Relaxed structures: In0.3125Ga0.6875P0.5625Sb0.4375/In0.875Al0.125As0.1875P0.8125 on InP(001)

Each layer is strained to the substrate's lattice, and an alloy is one quasirandom cell.

Bulk In0.3125Ga0.6875P0.5625Sb0.4375, strained in its (001) plane (11 Ga, 5 In, 9 P and 7 Sb atoms), relaxed in r2SCAN+rVV10:
32
Lattice="8.3226 0 0 0 8.3226 0 0 0 11.6697" pbc="T T T"
Ga 4.047 4.169 0.566
Ga 4.027 8.317 0.586
Ga 0.17 0.126 0.711
Ga 0.154 4.01 0.683
P 2.139 4.112 2.039
Sb 6.225 4.179 2.012
Sb 6.209 8.301 2.039
P 2.154 0.056 2.057
Ga 2.12 6.258 3.279
Ga 2.218 2.076 3.458
Ga 6.233 6.223 3.552
In 6.044 2.101 3.785
Sb 0.076 6.289 4.926
Sb 4.105 6.182 5.012
Sb 0.146 2.048 5.076
P 3.936 2.146 5.149
Ga 3.994 4.051 6.551
In 4.129 0.104 6.68
In 0.16 4.224 6.72
In 8.31 8.277 6.861
P 2.242 4.235 8.125
Sb 6.107 4.128 8.156
P 2.125 8.236 8.208
P 6.169 0.043 8.297
Ga 2.253 6.226 9.438
In 2.112 2.089 9.544
Ga 6.052 6.355 9.604
Ga 6.221 1.982 9.73
Sb 0.064 6.234 10.91
P 4.074 6.263 10.946
P 4.195 2.061 11.021
P 8.308 2.059 10.993

A superlattice of the two layers (2 Al, 5 As, 18 Ga, 28 In, 31 P and 12 Sb atoms), relaxed in r2SCAN:
96
Lattice="8.3226 0 0 0 8.3226 0 0 0 35.0456" pbc="T T T"
Ga 4.022 4.183 0.646
Ga 4.026 8.321 0.623
Ga 0.192 4.204 0.722
Ga 0.184 8.303 0.739
Sb 6.24 4.204 2.024
P 2.157 0.026 2.095
P 2.137 4.164 2.116
Sb 6.217 8.298 2.056
Ga 2.145 6.275 3.355
Ga 2.194 2.078 3.468
Ga 6.217 6.232 3.577
In 6.08 2.114 3.78
Sb 0.065 6.299 4.946
Sb 0.151 2.047 5.108
P 3.952 2.148 5.124
Sb 4.122 6.188 5.065
Ga 3.999 4.038 6.551
In 4.133 0.124 6.685
In 0.159 4.233 6.729
In 8.305 8.272 6.879
P 2.248 4.23 8.117
Sb 6.106 4.119 8.156
P 2.128 8.237 8.206
P 6.166 0.044 8.3
Ga 2.259 6.222 9.425
In 2.119 2.089 9.532
Ga 6.048 6.351 9.593
Ga 6.219 1.979 9.723
Sb 0.065 6.221 10.884
P 4.074 6.258 10.931
P 4.196 2.052 11.011
P 8.31 2.058 10.963
Ga 4.049 4.164 12.209
Ga 4.023 8.304 12.243
Ga 0.178 0.122 12.327
Ga 0.147 3.997 12.327
P 2.133 0.045 13.697
P 2.138 4.098 13.665
Sb 6.22 4.169 13.659
Sb 6.232 8.292 13.652
Ga 2.09 6.232 14.894
Ga 2.216 2.073 15.093
Ga 6.274 6.231 15.175
In 6.031 2.07 15.404
Sb 0.09 6.225 16.591
Sb 4.106 6.237 16.56
Sb 0.132 2.081 16.686
P 3.936 2.069 16.767
In 4.106 0.05 18.314
In 4.072 4.097 18.299
In 0.059 4.177 18.438
In 8.32 8.29 18.41
P 6.195 4.154 19.737
P 6.2 8.314 19.805
P 2.109 4.184 19.912
As 2.077 8.281 19.957
In 6.216 2.106 21.243
In 6.217 6.198 21.272
In 2.093 2.13 21.38
In 2.076 6.172 21.489
P 4.195 2.096 22.773
P 4.218 6.226 22.841
As 8.275 2.195 22.853
P 8.242 6.116 22.873
In 4.24 0.028 24.234
In 8.245 8.292 24.238
In 4.198 4.135 24.281
Al 8.279 4.186 24.292
P 1.975 4.169 25.588
P 6.344 4.062 25.69
As 2.082 8.316 25.684
P 6.243 0.104 25.792
In 2.056 2.147 27.142
Al 6.266 2.115 27.089
In 6.261 6.213 27.086
In 2.062 6.176 27.156
P 4.292 2.131 28.446
P 8.19 2.109 28.492
P 4.192 6.208 28.539
P 8.293 6.228 28.591
In 4.259 0.023 29.913
In 8.235 0.034 29.972
In 8.265 4.141 30.034
In 4.232 4.153 30.019
As 2.102 0.019 31.367
P 2.091 4.155 31.392
P 6.231 8.32 31.536
P 6.245 4.175 31.576
In 2.131 2.12 32.88
In 2.079 6.215 32.872
In 6.208 2.078 33.015
In 6.26 6.257 33.06
P 4.086 6.245 34.421
As 0.076 2.085 34.467
P 4.104 2.096 34.455
P 0.099 6.256 34.481
